Relaxed structures from a DFT study of CH on Se's site in free-standing monolayer 2H-MoSe2

They can include metastable forms and reference structures, such as a clean host or a free molecule. Learned potentials proposed many of the starting structures, and made any amorphous part.

A slab (CHMo36Se71, charge +2, net moment 1 μB), relaxed in r2SCAN+rVV10:
109
Lattice="19.822 0 0 -9.911 17.1663 0 0 0 19" pbc="T T F"
Se 0.001 1.908 7.521
Se 3.324 1.9 7.675
Se 6.612 1.908 7.745
Se 13.211 1.908 7.744
Se 16.498 1.901 7.671
Se -1.649 4.775 7.698
Se 1.65 4.776 7.697
Se 4.962 4.774 7.732
Se 14.862 4.774 7.732
Se -3.306 7.631 7.745
Se 0.001 7.647 7.725
Se 3.307 7.63 7.747
Se -6.603 13.345 7.739
Se 6.604 13.344 7.74
Se 9.912 13.346 7.736
Se -8.252 16.203 7.683
Se -4.942 16.205 7.725
Se -1.645 16.209 7.748
Se 1.647 16.209 7.748
Se 4.945 16.205 7.728
Se 8.252 16.201 7.678
Se 9.912 1.909 7.758
Se 8.263 4.769 7.757
Se 11.559 4.77 7.757
Se 6.608 7.631 7.761
Se 9.911 7.631 7.766
Se 13.215 7.63 7.761
Se -4.956 10.49 7.76
Se -1.651 10.491 7.756
Se 1.653 10.491 7.756
Se 4.957 10.49 7.761
Se 8.26 10.487 7.759
Se 11.563 10.487 7.759
Se -3.302 13.347 7.752
Se 3.303 13.346 7.752
Se 0.001 13.351 7.757
Mo -0.005 0.092 9.28
Mo -1.59 2.791 9.287
Mo 1.587 2.795 9.29
Mo 3.294 0.011 9.353
Mo 16.537 0.014 9.351
Mo 4.928 2.863 9.379
Mo 8.254 2.862 9.415
Mo 11.57 2.862 9.415
Mo 14.895 2.861 9.378
Mo -3.292 5.703 9.384
Mo 0.002 5.73 9.365
Mo 3.294 5.7 9.385
Mo 6.604 5.715 9.413
Mo 9.912 5.722 9.424
Mo 13.218 5.715 9.412
Mo -4.95 8.58 9.418
Mo -1.648 8.572 9.406
Mo 1.649 8.573 9.407
Mo 4.952 8.58 9.419
Mo 8.258 8.583 9.425
Mo 11.565 8.583 9.425
Mo -3.302 11.442 9.417
Mo 0.001 11.443 9.417
Mo 3.303 11.443 9.418
Mo 6.613 11.45 9.417
Mo 9.911 11.45 9.413
Mo -6.61 11.45 9.417
Mo -8.259 14.325 9.379
Mo -4.961 14.309 9.401
Mo -1.654 14.306 9.414
Mo 1.656 14.306 9.414
Mo 4.961 14.307 9.402
Mo 8.261 14.327 9.379
Mo -3.304 17.162 9.4
Mo 0.001 17.164 9.414
Mo 3.304 17.163 9.4
C 0.004 1.921 10.388
Se 3.217 1.909 11.012
Se 16.606 1.909 11.013
Se -1.608 4.676 11
Se 1.61 4.678 11.003
Se 9.912 13.385 11.048
Se -4.985 16.231 11.044
Se 4.99 16.233 11.041
Se -8.314 16.295 10.998
Se 8.314 16.293 11.002
Se 6.575 1.907 11.056
Se 9.912 1.907 11.074
Se 13.248 1.907 11.056
Se 4.933 4.753 11.056
Se 8.253 4.764 11.08
Se 11.57 4.764 11.08
Se 14.891 4.753 11.054
Se -3.291 7.599 11.064
Se 0.001 7.602 11.06
Se 3.292 7.599 11.063
Se 6.6 7.622 11.079
Se 9.912 7.63 11.085
Se 13.223 7.622 11.079
Se -4.956 10.492 11.078
Se -1.65 10.479 11.073
Se 1.651 10.48 11.074
Se 4.957 10.491 11.078
Se 8.262 10.499 11.081
Se 11.561 10.5 11.08
Se -6.622 13.377 11.063
Se -3.313 13.357 11.071
Se 0.001 13.354 11.075
Se 3.314 13.357 11.073
Se 6.623 13.378 11.063
Se -1.659 16.215 11.073
Se 1.66 16.216 11.073
H 0 1.926 11.479

A slab (CHMo36Se71, charge +2, net moment 3 μB), relaxed in r2SCAN+rVV10:
109
Lattice="19.822 0 0 -9.911 17.1663 0 0 0 19" pbc="T T F"
Se 0.002 1.906 7.535
Se 3.325 1.898 7.696
Se 16.5 1.896 7.707
Se -1.65 4.787 7.712
Se 1.655 4.785 7.708
Se 4.964 4.772 7.747
Se 14.863 4.77 7.749
Se 0.004 7.653 7.742
Se 9.912 13.342 7.746
Se -8.242 16.199 7.696
Se -4.935 16.2 7.735
Se 4.937 16.196 7.74
Se 8.245 16.2 7.701
Se 6.618 1.905 7.754
Se 9.912 1.906 7.769
Se 13.206 1.903 7.758
Se 8.264 4.768 7.769
Se 11.562 4.768 7.771
Se -3.305 7.638 7.759
Se 3.309 7.636 7.758
Se 6.612 7.631 7.771
Se 9.913 7.628 7.776
Se 13.214 7.63 7.772
Se -4.955 10.489 7.769
Se -1.651 10.496 7.765
Se 1.656 10.496 7.765
Se 4.959 10.488 7.771
Se 8.26 10.486 7.77
Se 11.565 10.486 7.768
Se -6.601 13.343 7.753
Se -3.296 13.346 7.761
Se 0.002 13.349 7.767
Se 3.3 13.344 7.764
Se 6.604 13.343 7.756
Se -1.644 16.208 7.761
Se 1.647 16.208 7.764
Mo 0.007 0.086 9.294
Mo -1.579 2.812 9.304
Mo 1.584 2.806 9.297
Mo 3.304 -0.001 9.365
Mo 4.94 2.856 9.39
Mo 8.258 2.859 9.426
Mo 11.566 2.86 9.427
Mo 14.881 2.855 9.395
Mo -3.291 5.712 9.396
Mo 0.007 5.727 9.375
Mo 3.293 5.707 9.394
Mo 6.605 5.718 9.423
Mo 9.911 5.718 9.434
Mo 13.225 5.716 9.424
Mo -4.953 8.579 9.427
Mo -1.646 8.581 9.416
Mo 1.653 8.582 9.416
Mo 4.955 8.578 9.428
Mo 8.261 8.582 9.434
Mo 11.565 8.585 9.433
Mo -6.607 11.447 9.425
Mo -3.302 11.446 9.426
Mo 0.002 11.443 9.427
Mo 3.307 11.443 9.429
Mo 6.611 11.447 9.427
Mo 9.913 11.447 9.422
Mo -8.264 14.322 9.388
Mo -4.954 14.306 9.411
Mo -1.65 14.304 9.425
Mo 1.653 14.303 9.427
Mo 4.956 14.303 9.415
Mo 8.267 14.323 9.391
Mo -3.305 17.163 9.411
Mo 0 17.163 9.426
Mo 3.308 17.161 9.415
Mo 6.608 17.159 9.371
C 0.012 1.899 10.374
Se 3.222 1.906 11.009
Se 16.601 1.903 11.007
Se -1.608 4.694 11.006
Se 1.615 4.686 11.011
Se -8.303 16.285 11.008
Se 8.311 16.286 11.011
Se 6.582 1.905 11.067
Se 9.911 1.905 11.086
Se 13.238 1.904 11.07
Se 4.935 4.751 11.061
Se 8.253 4.763 11.089
Se 11.571 4.764 11.088
Se 14.892 4.753 11.064
Se -3.29 7.61 11.071
Se 0.004 7.611 11.063
Se 3.294 7.604 11.072
Se 6.604 7.623 11.089
Se 9.913 7.628 11.094
Se 13.221 7.624 11.088
Se -4.955 10.492 11.086
Se -1.65 10.485 11.083
Se 1.654 10.484 11.085
Se 4.959 10.489 11.088
Se 8.263 10.498 11.089
Se 11.564 10.499 11.088
Se -6.62 13.375 11.067
Se -3.309 13.356 11.082
Se 0.001 13.351 11.087
Se 3.31 13.353 11.085
Se 6.625 13.374 11.07
Se 9.914 13.378 11.059
Se -4.977 16.223 11.056
Se -1.659 16.213 11.082
Se 1.658 16.213 11.083
Se 4.976 16.218 11.061
H -0.018 1.928 11.465

A slab (CHMo36Se71, charge +2, net moment 1 μB), relaxed in r2SCAN+rVV10:
109
Lattice="19.822 0 0 -9.911 17.1663 0 0 0 19" pbc="T T F"
Se 0 1.909 7.52
Se 3.323 1.905 7.67
Se 6.614 1.907 7.74
Se 13.213 1.909 7.744
Se 16.506 1.899 7.684
Se -1.651 4.784 7.686
Se 1.652 4.774 7.693
Se 4.96 4.774 7.733
Se 14.86 4.772 7.729
Se -3.305 7.63 7.745
Se 0 7.646 7.724
Se 3.307 7.633 7.741
Se -6.604 13.345 7.739
Se -3.299 13.346 7.747
Se 6.606 13.346 7.74
Se 9.909 13.345 7.732
Se -8.247 16.197 7.669
Se -4.945 16.207 7.726
Se -1.645 16.211 7.746
Se 1.649 16.21 7.75
Se 4.941 16.205 7.722
Se 8.255 16.209 7.689
Se 9.911 1.909 7.757
Se 8.263 4.77 7.755
Se 11.561 4.768 7.757
Se 6.608 7.63 7.759
Se 9.91 7.63 7.763
Se 13.214 7.631 7.757
Se -4.957 10.489 7.757
Se -1.651 10.494 7.75
Se 1.654 10.491 7.753
Se 4.956 10.49 7.758
Se 8.259 10.489 7.759
Se 11.563 10.486 7.755
Se 3.304 13.349 7.753
Se 0 13.351 7.755
Mo 3.28 0.014 9.347
Mo 0.024 0.09 9.28
Mo -1.575 2.816 9.288
Mo 1.586 2.795 9.284
Mo 6.607 -0.001 9.398
Mo 9.912 -0.001 9.413
Mo 16.518 0.004 9.357
Mo 4.931 2.856 9.376
Mo 8.252 2.863 9.413
Mo 11.569 2.86 9.414
Mo 14.894 2.864 9.38
Mo -0.003 5.722 9.36
Mo 3.29 5.708 9.382
Mo 6.605 5.715 9.411
Mo 9.912 5.721 9.421
Mo 13.22 5.719 9.41
Mo 16.529 5.697 9.381
Mo -4.951 8.579 9.414
Mo -1.648 8.579 9.402
Mo 1.65 8.572 9.403
Mo 4.951 8.58 9.416
Mo 8.257 8.584 9.423
Mo 11.564 8.583 9.422
Mo -3.302 11.443 9.414
Mo 0.001 11.443 9.414
Mo 3.304 11.444 9.416
Mo 6.608 11.45 9.416
Mo 13.209 11.45 9.413
Mo 9.915 11.45 9.41
Mo -8.266 14.329 9.375
Mo -4.956 14.306 9.398
Mo -1.656 14.308 9.412
Mo 1.653 14.305 9.414
Mo 4.964 14.313 9.402
Mo 8.264 14.325 9.379
Mo 3.309 17.165 9.401
C -0.012 1.914 10.389
Se 3.214 1.911 11.008
Se 16.61 1.911 11.006
Se -1.609 4.685 11.007
Se 1.608 4.675 10.997
Se 4.929 4.752 11.05
Se 9.911 13.383 11.048
Se -4.991 16.233 11.036
Se -8.309 16.29 11.006
Se 8.318 16.298 10.994
Se 6.577 1.906 11.056
Se 9.91 1.908 11.073
Se 13.248 1.91 11.057
Se 8.253 4.765 11.078
Se 11.571 4.764 11.077
Se 14.89 4.754 11.054
Se -3.29 7.599 11.058
Se -0.001 7.6 11.053
Se 3.291 7.601 11.063
Se 6.6 7.622 11.077
Se 9.91 7.63 11.083
Se 13.223 7.624 11.077
Se -4.957 10.491 11.073
Se -1.651 10.482 11.072
Se 1.651 10.479 11.071
Se 4.955 10.491 11.077
Se 8.262 10.501 11.077
Se 11.562 10.498 11.078
Se -6.623 13.379 11.056
Se -3.312 13.357 11.07
Se -0.002 13.353 11.073
Se 3.314 13.359 11.07
Se 6.625 13.378 11.062
Se -1.66 16.217 11.071
Se 1.66 16.216 11.071
Se 4.982 16.229 11.051
H -0.008 1.911 11.48

A slab (CHMo36Se71, charge +1), relaxed in r2SCAN+rVV10:
109
Lattice="19.822 0 0 -9.911 17.1663 0 0 0 19" pbc="T T F"
Se 0.003 1.904 7.524
Se 3.306 1.899 7.701
Se 6.609 1.91 7.747
Se 13.207 1.906 7.738
Se 16.509 1.907 7.681
Se -1.658 4.778 7.679
Se 1.658 4.791 7.672
Se 4.966 4.767 7.732
Se 14.866 4.768 7.736
Se -3.307 7.636 7.738
Se 0.002 7.64 7.726
Se 3.305 7.63 7.744
Se 1.653 10.498 7.747
Se -6.609 13.348 7.747
Se 3.297 13.346 7.747
Se 6.608 13.349 7.744
Se 9.916 13.342 7.731
Se -8.25 16.212 7.701
Se -4.938 16.201 7.725
Se 4.946 16.204 7.725
Se 8.242 16.196 7.673
Se 9.914 1.906 7.758
Se 8.259 4.765 7.76
Se 11.562 4.77 7.757
Se 6.611 7.633 7.755
Se 9.915 7.626 7.763
Se 13.212 7.628 7.757
Se -4.954 10.487 7.758
Se -1.656 10.492 7.751
Se 4.96 10.487 7.756
Se 8.257 10.485 7.756
Se 11.565 10.491 7.76
Se 0.002 13.349 7.755
Se -3.302 13.352 7.755
Se -1.653 16.21 7.755
Se 1.648 16.215 7.751
Mo 16.537 0.006 9.35
Mo -0.031 0.083 9.29
Mo -1.569 2.815 9.28
Mo 1.562 2.847 9.289
Mo 0.003 5.699 9.349
Mo 6.596 0.003 9.405
Mo 13.225 0.002 9.398
Mo 14.884 2.846 9.377
Mo 4.931 2.86 9.384
Mo 8.258 2.855 9.415
Mo 11.572 2.862 9.413
Mo -3.283 5.713 9.377
Mo 3.295 5.693 9.377
Mo 6.6 5.724 9.41
Mo 9.91 5.717 9.421
Mo 13.223 5.717 9.409
Mo -1.65 8.573 9.398
Mo 1.649 8.586 9.398
Mo 4.952 8.575 9.411
Mo 8.263 8.58 9.419
Mo 11.565 8.585 9.421
Mo 14.869 8.573 9.413
Mo -6.603 11.447 9.415
Mo -3.304 11.447 9.414
Mo -0.002 11.438 9.411
Mo 3.306 11.442 9.411
Mo 6.611 11.45 9.411
Mo 9.906 11.448 9.41
Mo -4.964 14.311 9.405
Mo -1.648 14.302 9.414
Mo 1.655 14.308 9.411
Mo 4.95 14.305 9.398
Mo 8.28 14.326 9.377
Mo 11.549 14.325 9.384
Mo -6.595 17.158 9.367
Mo -0.003 17.164 9.414
C 0.019 1.893 10.384
Se 3.203 1.913 10.998
Se 16.619 1.913 10.996
Se -1.608 4.679 10.998
Se 1.612 4.695 11.011
Se 14.899 4.749 11.043
Se 0.003 7.59 11.037
Se 4.99 16.228 11.038
Se -8.315 16.295 10.999
Se 8.301 16.283 11.011
Se 6.577 1.912 11.06
Se 9.916 1.905 11.073
Se 13.244 1.905 11.059
Se 4.934 4.754 11.052
Se 8.249 4.763 11.073
Se 11.573 4.766 11.074
Se -3.288 7.604 11.059
Se 3.287 7.599 11.05
Se 6.601 7.627 11.074
Se 9.914 7.626 11.08
Se 13.221 7.621 11.075
Se -4.952 10.486 11.073
Se -1.652 10.477 11.066
Se 1.652 10.484 11.068
Se 4.958 10.488 11.069
Se 8.257 10.496 11.074
Se 11.562 10.501 11.073
Se 0.005 13.347 11.071
Se -6.628 13.375 11.059
Se -3.311 13.358 11.069
Se 3.308 13.354 11.068
Se 6.625 13.38 11.05
Se 9.912 13.376 11.053
Se -4.974 16.222 11.059
Se -1.662 16.214 11.069
Se 1.663 16.219 11.066
H 0.025 1.891 11.476

A slab (CHMo36Se71, net moment 1 μB), relaxed in r2SCAN+rVV10:
109
Lattice="19.822 0 0 -9.911 17.1663 0 0 0 19" pbc="T T F"
Se 0.002 1.907 7.526
Se 3.324 1.899 7.684
Se 16.498 1.9 7.679
Se -1.65 4.777 7.7
Se 1.65 4.779 7.7
Se 4.961 4.772 7.74
Se 14.862 4.774 7.74
Se 0.001 7.649 7.732
Se 6.604 13.345 7.749
Se 9.912 13.347 7.744
Se -8.249 16.204 7.69
Se -4.94 16.204 7.733
Se 4.942 16.204 7.733
Se 8.249 16.201 7.686
Se 6.611 1.907 7.754
Se 9.912 1.909 7.767
Se 13.211 1.907 7.751
Se 8.263 4.768 7.768
Se 11.56 4.769 7.767
Se -3.305 7.631 7.753
Se 3.306 7.63 7.755
Se 6.607 7.63 7.77
Se 9.911 7.631 7.776
Se 13.215 7.631 7.77
Se -4.955 10.49 7.769
Se -1.651 10.492 7.764
Se 1.652 10.493 7.764
Se 4.957 10.49 7.769
Se 8.259 10.487 7.769
Se 11.563 10.488 7.77
Se -6.603 13.345 7.75
Se -3.301 13.346 7.763
Se 3.301 13.346 7.761
Se 0 13.351 7.766
Se -1.646 16.208 7.76
Se 1.645 16.209 7.759
Mo -0.003 0.088 9.284
Mo -1.587 2.797 9.288
Mo 1.585 2.801 9.291
Mo 3.298 0.009 9.357
Mo 9.911 0 9.421
Mo 16.529 0.01 9.354
Mo 4.93 2.862 9.385
Mo 8.254 2.859 9.422
Mo 11.57 2.86 9.421
Mo 14.893 2.861 9.383
Mo -3.292 5.703 9.387
Mo 0.001 5.728 9.365
Mo 3.294 5.7 9.388
Mo 6.603 5.715 9.419
Mo 9.911 5.722 9.43
Mo 13.22 5.715 9.419
Mo -4.949 8.58 9.424
Mo -1.648 8.573 9.41
Mo 1.648 8.575 9.41
Mo 4.95 8.58 9.424
Mo 8.257 8.583 9.431
Mo 11.566 8.584 9.431
Mo -3.302 11.442 9.424
Mo 0 11.444 9.423
Mo 3.303 11.442 9.423
Mo -6.609 11.45 9.423
Mo 6.611 11.45 9.423
Mo 9.91 11.452 9.419
Mo -8.26 14.326 9.385
Mo -4.96 14.31 9.408
Mo -1.653 14.304 9.422
Mo 1.655 14.305 9.421
Mo 4.961 14.309 9.406
Mo 8.262 14.327 9.384
Mo -3.305 17.163 9.407
Mo 3.305 17.162 9.405
C 0.004 1.92 10.382
Se 3.215 1.909 11.01
Se 16.608 1.909 11.009
Se -1.607 4.676 10.998
Se 1.607 4.679 11.001
Se -4.984 16.231 11.048
Se 4.987 16.231 11.044
Se -8.313 16.297 10.999
Se 8.312 16.295 11.001
Se 6.574 1.907 11.06
Se 9.913 1.907 11.079
Se 13.25 1.907 11.058
Se 4.93 4.752 11.058
Se 8.252 4.763 11.082
Se 11.571 4.763 11.082
Se 14.894 4.752 11.056
Se -3.289 7.598 11.065
Se 0.001 7.601 11.059
Se 3.289 7.597 11.064
Se 6.598 7.622 11.082
Se 9.912 7.63 11.089
Se 13.224 7.622 11.082
Se -4.955 10.491 11.081
Se -1.65 10.478 11.076
Se 1.651 10.479 11.077
Se 4.956 10.491 11.081
Se 8.261 10.5 11.083
Se 11.561 10.501 11.083
Se -6.623 13.379 11.065
Se -3.313 13.356 11.075
Se 0.001 13.353 11.08
Se 3.314 13.357 11.074
Se 6.623 13.379 11.064
Se 9.911 13.387 11.052
Se -1.659 16.215 11.076
Se 1.66 16.215 11.075
H -0.002 1.922 11.474

A slab (CHMo36Se71, net moment 1 μB), relaxed in HSE06:
109
Lattice="19.6876 0 0 -9.8438 17.05 0 0 0 19" pbc="T T F"
Se -0.001 1.892 7.539
Se 3.302 1.885 7.678
Se 6.564 1.896 7.748
Se 13.121 1.896 7.745
Se 16.384 1.887 7.668
Se -1.639 4.74 7.705
Se 1.639 4.745 7.701
Se 4.929 4.741 7.732
Se 14.761 4.742 7.734
Se -3.283 7.579 7.747
Se 0 7.595 7.726
Se 3.283 7.577 7.749
Se -6.56 13.257 7.743
Se 6.561 13.255 7.742
Se 9.845 13.257 7.738
Se -8.196 16.097 7.692
Se -4.908 16.094 7.727
Se 1.635 16.1 7.75
Se 4.911 16.095 7.729
Se 8.192 16.09 7.676
Se 9.844 1.896 7.758
Se 8.207 4.737 7.759
Se 11.481 4.738 7.758
Se 6.564 7.58 7.761
Se 9.845 7.58 7.765
Se 13.125 7.58 7.762
Se -4.923 10.419 7.761
Se -1.641 10.42 7.758
Se 1.641 10.421 7.756
Se 4.924 10.419 7.76
Se 8.204 10.417 7.759
Se 11.485 10.419 7.761
Se -3.28 13.257 7.756
Se 0 13.26 7.757
Se 3.279 13.256 7.753
Se -1.636 16.1 7.751
Mo 3.281 0.015 9.348
Mo 16.423 0.018 9.342
Mo -0.018 0.077 9.277
Mo -1.591 2.766 9.284
Mo 1.58 2.777 9.288
Mo 9.844 0 9.405
Mo 13.127 -0.001 9.39
Mo 4.894 2.848 9.373
Mo 8.199 2.842 9.405
Mo 11.49 2.843 9.405
Mo 14.795 2.841 9.371
Mo 0.005 5.694 9.359
Mo 3.278 5.66 9.377
Mo 6.558 5.678 9.403
Mo 9.844 5.684 9.413
Mo 13.129 5.677 9.403
Mo 16.412 5.667 9.377
Mo -4.916 8.522 9.409
Mo -1.636 8.513 9.398
Mo 1.635 8.516 9.397
Mo 4.918 8.522 9.408
Mo 8.203 8.526 9.414
Mo 11.486 8.526 9.414
Mo -6.564 11.374 9.408
Mo -3.282 11.365 9.409
Mo 0.001 11.366 9.408
Mo 3.282 11.365 9.407
Mo 6.567 11.373 9.406
Mo 9.842 11.373 9.404
Mo -8.205 14.227 9.374
Mo -4.929 14.213 9.394
Mo -1.641 14.209 9.406
Mo 1.643 14.209 9.404
Mo 4.927 14.209 9.391
Mo 8.206 14.232 9.371
Mo -3.285 17.046 9.393
C 0.009 1.917 10.373
Se 3.201 1.896 11
Se 6.531 1.897 11.036
Se 13.157 1.896 11.036
Se 16.488 1.893 11.001
Se -1.6 4.646 10.98
Se 1.603 4.652 10.988
Se 4.902 4.723 11.04
Se 14.788 4.721 11.037
Se -3.269 7.549 11.046
Se 3.27 7.548 11.042
Se 0.001 7.553 11.043
Se -6.578 13.287 11.045
Se 6.578 13.287 11.042
Se 9.844 13.294 11.031
Se -4.948 16.119 11.029
Se 4.954 16.121 11.02
Se -8.256 16.185 10.978
Se 8.249 16.18 10.989
Se 9.845 1.895 11.054
Se 8.197 4.732 11.058
Se 11.491 4.732 11.059
Se 6.556 7.572 11.058
Se 9.844 7.579 11.065
Se 13.132 7.571 11.058
Se -4.923 10.42 11.059
Se -1.639 10.409 11.053
Se 1.641 10.41 11.054
Se 4.924 10.42 11.057
Se 8.205 10.428 11.06
Se 11.482 10.43 11.059
Se -3.29 13.267 11.052
Se 0.001 13.263 11.056
Se 3.29 13.267 11.051
Se -1.647 16.106 11.052
Se 1.649 16.107 11.051
H 0.002 1.917 11.461

A slab (CHMo36Se71, charge -1), relaxed in r2SCAN+rVV10:
109
Lattice="19.822 0 0 -9.911 17.1663 0 0 0 19" pbc="T T F"
Se 0.003 1.906 7.525
Se 3.316 1.899 7.691
Se 6.608 1.906 7.747
Se 13.216 1.906 7.745
Se 16.51 1.9 7.69
Se -1.649 4.78 7.691
Se 1.651 4.781 7.692
Se 4.956 4.767 7.738
Se 14.867 4.768 7.737
Se -3.302 7.63 7.746
Se 0.001 7.644 7.728
Se 3.304 7.629 7.746
Se -6.606 13.352 7.747
Se 6.608 13.351 7.746
Se 9.912 13.351 7.738
Se -8.247 16.208 7.694
Se -4.942 16.205 7.729
Se 4.943 16.204 7.727
Se 8.249 16.207 7.691
Se 9.912 1.907 7.759
Se 8.259 4.766 7.76
Se 11.563 4.766 7.759
Se 6.606 7.629 7.76
Se 9.911 7.629 7.764
Se 13.216 7.63 7.759
Se -4.955 10.49 7.759
Se -1.652 10.494 7.753
Se 1.653 10.493 7.753
Se 4.956 10.489 7.759
Se 8.259 10.491 7.759
Se 11.564 10.491 7.76
Se -3.3 13.349 7.754
Se 3.302 13.348 7.753
Se 0 13.351 7.756
Se -1.648 16.211 7.754
Se 1.649 16.211 7.753
Mo 0.001 0.09 9.29
Mo -1.572 2.815 9.288
Mo 1.575 2.815 9.289
Mo 3.302 0.002 9.359
Mo 9.912 -0.002 9.412
Mo 16.522 0.001 9.356
Mo 4.934 2.857 9.383
Mo 8.254 2.857 9.413
Mo 11.57 2.857 9.412
Mo 14.89 2.857 9.381
Mo -3.289 5.704 9.381
Mo 0 5.718 9.358
Mo 3.29 5.703 9.382
Mo 6.6 5.717 9.409
Mo 9.911 5.719 9.417
Mo 13.223 5.717 9.408
Mo -4.949 8.579 9.412
Mo -1.647 8.579 9.4
Mo 1.648 8.579 9.401
Mo 4.95 8.579 9.413
Mo 8.258 8.583 9.418
Mo 11.565 8.584 9.417
Mo -3.302 11.444 9.413
Mo 0.001 11.443 9.411
Mo 3.304 11.444 9.412
Mo -6.607 11.451 9.413
Mo 6.608 11.45 9.412
Mo 9.911 11.453 9.409
Mo -8.267 14.326 9.383
Mo -4.956 14.31 9.402
Mo -1.651 14.305 9.412
Mo 1.653 14.305 9.411
Mo 4.957 14.31 9.4
Mo 8.268 14.326 9.382
Mo -3.308 17.164 9.401
Mo 3.31 17.164 9.4
C 0.002 1.908 10.383
Se 3.208 1.911 11.002
Se 16.616 1.91 10.999
Se -1.607 4.683 11
Se 1.607 4.682 11
Se 4.928 4.752 11.049
Se 14.895 4.752 11.047
Se 0.001 7.6 11.044
Se 9.911 13.383 11.049
Se -4.98 16.227 11.046
Se 4.981 16.227 11.043
Se -8.31 16.294 11
Se 8.311 16.294 11
Se 6.577 1.907 11.055
Se 9.913 1.906 11.068
Se 13.248 1.907 11.053
Se 8.251 4.763 11.07
Se 11.573 4.763 11.069
Se -3.287 7.601 11.054
Se 3.288 7.601 11.055
Se 6.6 7.623 11.07
Se 9.912 7.629 11.074
Se 13.223 7.623 11.069
Se -4.954 10.49 11.069
Se -1.65 10.481 11.065
Se 1.652 10.482 11.065
Se 4.956 10.49 11.069
Se 8.26 10.5 11.07
Se 11.563 10.5 11.069
Se -6.622 13.378 11.055
Se -3.309 13.356 11.065
Se 0.001 13.351 11.068
Se 3.311 13.356 11.064
Se 6.624 13.379 11.054
Se -1.658 16.215 11.065
Se 1.661 16.215 11.064
H 0.008 1.912 11.475

A slab (CHMo36Se71, charge -1), relaxed in HSE06:
109
Lattice="19.6876 0 0 -9.8438 17.05 0 0 0 19" pbc="T T F"
Se 0.001 1.894 7.536
Se 3.294 1.886 7.697
Se 16.395 1.886 7.697
Se 4.924 4.737 7.746
Se 14.764 4.737 7.746
Se -1.639 4.75 7.697
Se 1.639 4.75 7.698
Se 0 7.595 7.737
Se 9.844 13.259 7.746
Se -8.189 16.097 7.698
Se -4.907 16.094 7.737
Se 4.907 16.094 7.736
Se 8.19 16.096 7.697
Se 6.564 1.894 7.756
Se 9.844 1.895 7.771
Se 13.124 1.894 7.756
Se 8.204 4.735 7.772
Se 11.484 4.735 7.771
Se -3.281 7.579 7.756
Se 3.282 7.579 7.756
Se 6.562 7.579 7.772
Se 9.844 7.578 7.777
Se 13.126 7.579 7.771
Se -4.922 10.419 7.771
Se -1.641 10.424 7.765
Se 1.642 10.424 7.765
Se 4.922 10.419 7.771
Se 8.202 10.419 7.771
Se 11.486 10.419 7.772
Se -6.561 13.26 7.756
Se -3.277 13.258 7.765
Se 0 13.261 7.768
Se 3.278 13.258 7.765
Se 6.562 13.26 7.756
Se -1.636 16.101 7.765
Se 1.636 16.101 7.765
Mo 0.001 0.088 9.288
Mo -1.564 2.797 9.287
Mo 1.564 2.797 9.288
Mo 3.28 0.002 9.357
Mo 6.558 -0.002 9.404
Mo 9.844 -0.001 9.417
Mo 16.409 0.001 9.357
Mo 4.9 2.84 9.383
Mo 8.197 2.839 9.417
Mo 11.491 2.839 9.416
Mo 14.788 2.84 9.382
Mo -3.269 5.665 9.382
Mo -0.001 5.681 9.357
Mo 3.269 5.665 9.383
Mo 6.555 5.679 9.413
Mo 9.844 5.681 9.423
Mo 13.133 5.679 9.413
Mo -4.916 8.521 9.416
Mo -1.636 8.521 9.403
Mo 1.637 8.521 9.404
Mo 4.917 8.521 9.417
Mo 8.202 8.526 9.423
Mo 11.486 8.526 9.423
Mo -6.563 11.373 9.417
Mo -3.28 11.367 9.417
Mo 0 11.366 9.416
Mo 3.281 11.367 9.417
Mo 6.563 11.373 9.417
Mo 9.844 11.375 9.413
Mo -8.212 14.228 9.383
Mo -4.923 14.214 9.404
Mo -1.64 14.208 9.417
Mo 1.641 14.208 9.416
Mo 4.924 14.213 9.403
Mo 8.213 14.228 9.383
Mo 3.287 17.048 9.403
C 0.001 1.894 10.376
Se 3.186 1.898 10.993
Se 6.529 1.895 11.05
Se 13.159 1.895 11.049
Se 16.502 1.898 10.992
Se -1.596 4.652 10.992
Se 1.596 4.651 10.992
Se 4.893 4.719 11.044
Se 14.794 4.719 11.043
Se -3.265 7.548 11.049
Se 0 7.547 11.039
Se 3.265 7.548 11.05
Se -6.579 13.289 11.049
Se 6.58 13.29 11.049
Se 9.844 13.294 11.043
Se -4.948 16.118 11.039
Se 4.949 16.118 11.038
Se -8.253 16.184 10.992
Se 8.254 16.184 10.992
Se 9.844 1.894 11.065
Se 8.194 4.731 11.067
Se 11.494 4.731 11.066
Se 6.554 7.572 11.067
Se 9.844 7.578 11.072
Se 13.134 7.572 11.067
Se -4.921 10.419 11.066
Se -1.639 10.41 11.062
Se 1.64 10.41 11.062
Se 4.922 10.419 11.066
Se 8.204 10.43 11.067
Se 11.484 10.43 11.067
Se -3.289 13.266 11.062
Se 0 13.261 11.066
Se 3.289 13.267 11.062
Se -1.649 16.106 11.062
Se 1.65 16.107 11.061
H -0.004 1.895 11.464
